Relaxed crystal structures

SrZnNiO3 (P4/mmm), relaxed in r2SCAN+U:
{"group": "P4/mmm", "cell": {"a": 3.752, "c": 11.669}, "sites": [["Sr", "2g", 0, 0, 0.2678], ["Zn", "1a", 0, 0, 0], ["Zn", "1d", 0.5, 0.5, 0.5], ["Ni", "2h", 0.5, 0.5, 0.103], ["O", "2h", 0.5, 0.5, 0.3502], ["O", "4i", 0, 0.5, 0.1211]]}

SrZnNiO3 (Cmcm), relaxed in r2SCAN+U:
{"group": "Cmcm", "cell": {"a": 3.354, "b": 11.149, "c": 7.922}, "sites": [["Sr", "4c", 0, 0.7448, 0.25], ["Zn", "4c", 0, 0.4781, 0.25], ["Ni", "4a", 0, 0, 0], ["O", "8f", 0, 0.3766, 0.054], ["O", "4c", 0, 0.0713, 0.25]]}

SrZnO2 (Pnma), relaxed in r2SCAN+U:
{"group": "Pnma", "cell": {"a": 5.818, "b": 3.337, "c": 11.331}, "sites": [["Sr", "4c", 0.6927, 0.75, 0.369], ["Zn", "4c", 0.2068, 0.25, 0.3688], ["O", "4c", 0.2619, 0.75, 0.4585], ["O", "4c", 0.9514, 0.25, 0.2582]]}

SrZnNiO3 (Pmc21), relaxed in r2SCAN+U:
{"group": "Pmc2_1", "cell": {"a": 3.227, "b": 46.313, "c": 5.863}, "sites": [["Ni", "2a", 0, 0, -0.0083], ["O", "2b", 0.5, -0.0002, 0.2418], ["Ni", "2b", 0.5, 0.0437, 0.241], ["Ni", "2b", 0.5, 0.0444, 0.7424], ["O", "2a", 0, 0.0441, -0.0087], ["O", "2a", 0, 0.0441, 0.4918], ["Ni", "2a", 0, 0.0883, -0.0144], ["Ni", "2a", 0, 0.088, 0.5], ["O", "2b", 0.5, 0.0869, 0.2348], ["O", "2b", 0.5, 0.0885, 0.7446], ["Ni", "2b", 0.5, 0.1289, 0.2489], ["O", "2a", 0, 0.1355, 0.0208], ["O", "2a", 0, 0.1316, 0.4626], ["Sr", "2b", 0.5, 0.1498, 0.7264], ["Zn", "2a", 0, 0.1731, 0.1852], ["O", "2b", 0.5, 0.1867, 0.3468], ["O", "2a", 0, 0.1996, 0.8959], ["Zn", "2b", 0.5, 0.2224, 0.9792], ["Sr", "2a", 0, 0.2249, 0.4934], ["O", "2b", 0.5, 0.2513, 0.2255], ["O", "2b", 0.5, 0.2551, 0.7314], ["Zn", "2b", 0.5, 0.2823, 0.4763], ["Sr", "2a", 0, 0.2825, 0.9896], ["O", "2a", 0, 0.3049, 0.4162], ["O", "2b", 0.5, 0.3248, 0.9418], ["Zn", "2a", 0, 0.3474, 0.8789], ["Sr", "2b", 0.5, 0.347, 0.3645], ["O", "2a", 0, 0.3743, 0.6243], ["O", "2a", 0, 0.3788, 0.1245], ["Zn", "2a", 0, 0.4057, 0.379], ["Sr", "2b", 0.5, 0.4061, 0.8647], ["O", "2b", 0.5, 0.4284, 0.4416], ["O", "2a", 0, 0.4482, 0.9146], ["Zn", "2b", 0.5, 0.4709, 0.9771], ["Sr", "2a", 0, 0.4704, 0.4913], ["O", "2b", 0.5, 0.4978, 0.2317]]}

SrZnNiO3 (P21/m), relaxed in r2SCAN+U:
{"group": "P2_1/m", "cell": {"a": 6.384, "b": 3.218, "c": 8.647, "beta": 120.21}, "sites": [["Ni", "2e", 0.9506, 0.25, 0.1098], ["O", "2e", 0.7541, 0.75, 0.1338], ["O", "2e", 0.1841, 0.75, 0.1543], ["Sr", "2e", 0.5153, 0.25, 0.2229], ["Zn", "2e", 1.0446, 0.75, 0.3793], ["O", "2e", 0.2066, 0.25, 0.5112]]}

SrZnNiO3 (Pmmn), relaxed in r2SCAN+U:
{"group": "Pmmn", "origin": 2, "cell": {"a": 3.286, "b": 4.19, "c": 10.54}, "sites": [["Sr", "2a", 0.25, 0.25, 0.249], ["Zn", "2a", 0.25, 0.25, 0.5625], ["Ni", "2a", 0.25, 0.25, 0.9376], ["O", "2a", 0.25, 0.25, 0.7506], ["O", "2b", 0.25, 0.75, 0.5524], ["O", "2b", 0.25, 0.75, 0.9446]]}

SrZnNiO3 (Pmmn), relaxed in r2SCAN+U:
{"group": "Pmmn", "origin": 2, "cell": {"a": 3.253, "b": 4.114, "c": 10.677}, "sites": [["Ni", "2a", 0.25, 0.25, 0.0676], ["O", "2b", 0.25, 0.75, 0.0743], ["Zn", "2a", 0.25, 0.25, 0.7981], ["O", "2b", 0.25, 0.75, 0.8087], ["O", "2a", 0.25, 0.25, 0.611], ["Sr", "2a", 0.25, 0.25, 0.3785]]}

SrZnNiO3 (Pmmm), relaxed in r2SCAN+U:
{"group": "Pmmm", "cell": {"a": 3.284, "b": 4.186, "c": 10.55}, "sites": [["O", "1a", 0, 0, 0], ["Sr", "1f", 0.5, 0.5, 0], ["Ni", "2q", 0, 0, 0.1874], ["O", "2r", 0, 0.5, 0.1958], ["Zn", "2t", 0.5, 0.5, 0.3124], ["O", "2s", 0.5, 0, 0.3038], ["O", "1h", 0.5, 0.5, 0.5], ["Sr", "1c", 0, 0, 0.5]]}

SrZnNiO3 (C2/m), relaxed in r2SCAN+U:
{"group": "C2/m", "cell": {"a": 16.17, "b": 3.277, "c": 5.541, "beta": 105.05}, "sites": [["O", "2a", 0, 0, 0], ["O", "2c", 0, 0, 0.5], ["Sr", "4i", 0.0798, 0.5, 0.8056], ["Zn", "4i", 0.0987, 0, 0.3163], ["O", "4i", 0.1681, 0.5, 0.4797], ["O", "4i", 0.1869, 0, 0.0517], ["Ni", "4i", 0.2519, 0, 0.7594]]}

SrZnNiO3 (C2/m), relaxed in r2SCAN+U:
{"group": "C2/m", "cell": {"a": 11.314, "b": 3.283, "c": 8.43, "beta": 111.81}, "sites": [["Sr", "2a", 0, 0, 0], ["Sr", "2c", 0, 0, 0.5], ["O", "4i", 0.0009, 0.5, 0.2552], ["Ni", "4i", 0.1883, 0.5, 0.8454], ["Zn", "4i", 0.1871, 0.5, 0.3413], ["O", "4i", 0.1924, 0.5, 0.0907], ["O", "4i", 0.2005, 0.5, 0.6057]]}

SrZnNiO3 (P21/m), relaxed in r2SCAN+U:
{"group": "P2_1/m", "cell": {"a": 5.824, "b": 3.222, "c": 47.123, "beta": 89.76}, "sites": [["Ni", "2e", 0.8772, 0.25, 0.0218], ["Ni", "2e", 0.3721, 0.25, 0.0215], ["O", "2e", 0.6259, 0.75, 0.0215], ["O", "2e", 0.1233, 0.75, 0.0219], ["Ni", "2e", 0.6258, 0.75, 0.0642], ["Ni", "2e", 0.1227, 0.75, 0.0663], ["O", "2e", 0.8801, 0.25, 0.0657], ["O", "2e", 0.3672, 0.25, 0.0643], ["Ni", "2e", 0.8583, 0.25, 0.1096], ["Ni", "2e", 0.3835, 0.25, 0.1063], ["O", "2e", 0.6132, 0.75, 0.1058], ["O", "2e", 0.1398, 0.75, 0.1126], ["O", "2e", 0.7842, 0.25, 0.1502], ["Sr", "2e", 0.1695, 0.25, 0.1681], ["Zn", "2e", 0.6891, 0.75, 0.1666], ["O", "2e", 0.4329, 0.75, 0.1929], ["O", "2e", 0.9446, 0.75, 0.1996], ["Zn", "2e", 0.1961, 0.75, 0.2259], ["Sr", "2e", 0.6822, 0.25, 0.2248], ["O", "2e", 0.2698, 0.25, 0.2476], ["O", "2e", 0.7432, 0.75, 0.2663], ["Zn", "2e", 0.8079, 0.25, 0.2886], ["Sr", "2e", 0.3218, 0.75, 0.2888], ["O", "2e", 0.0601, 0.25, 0.3155], ["O", "2e", 0.5611, 0.25, 0.3198], ["Zn", "2e", 0.3053, 0.25, 0.3463], ["Sr", "2e", 0.8185, 0.75, 0.3467], ["O", "2e", 0.2426, 0.75, 0.3687], ["O", "2e", 0.7669, 0.25, 0.3881], ["Sr", "2e", 0.191, 0.25, 0.41], ["Zn", "2e", 0.7044, 0.75, 0.4105], ["O", "2e", 0.4489, 0.75, 0.4371], ["O", "2e", 0.9488, 0.75, 0.4413], ["Zn", "2e", 0.2024, 0.75, 0.4679], ["Sr", "2e", 0.689, 0.25, 0.4684], ["O", "2e", 0.2629, 0.25, 0.4903]]}

SrZnNiO3 (Pmmn), relaxed in r2SCAN+U:
{"group": "Pmmn", "origin": 2, "cell": {"a": 3.284, "b": 10.509, "c": 8.418}, "sites": [["Sr", "2a", 0.25, 0.25, 0.1223], ["Sr", "2a", 0.25, 0.25, 0.6262], ["Zn", "4e", 0.25, 0.5634, 0.6271], ["Ni", "4e", 0.25, 0.5614, 0.1241], ["O", "2b", 0.25, 0.75, 0.1299], ["O", "2b", 0.25, 0.75, 0.6202], ["O", "4e", 0.25, 0.5493, 0.3702], ["O", "4e", 0.25, 0.5579, 0.88]]}
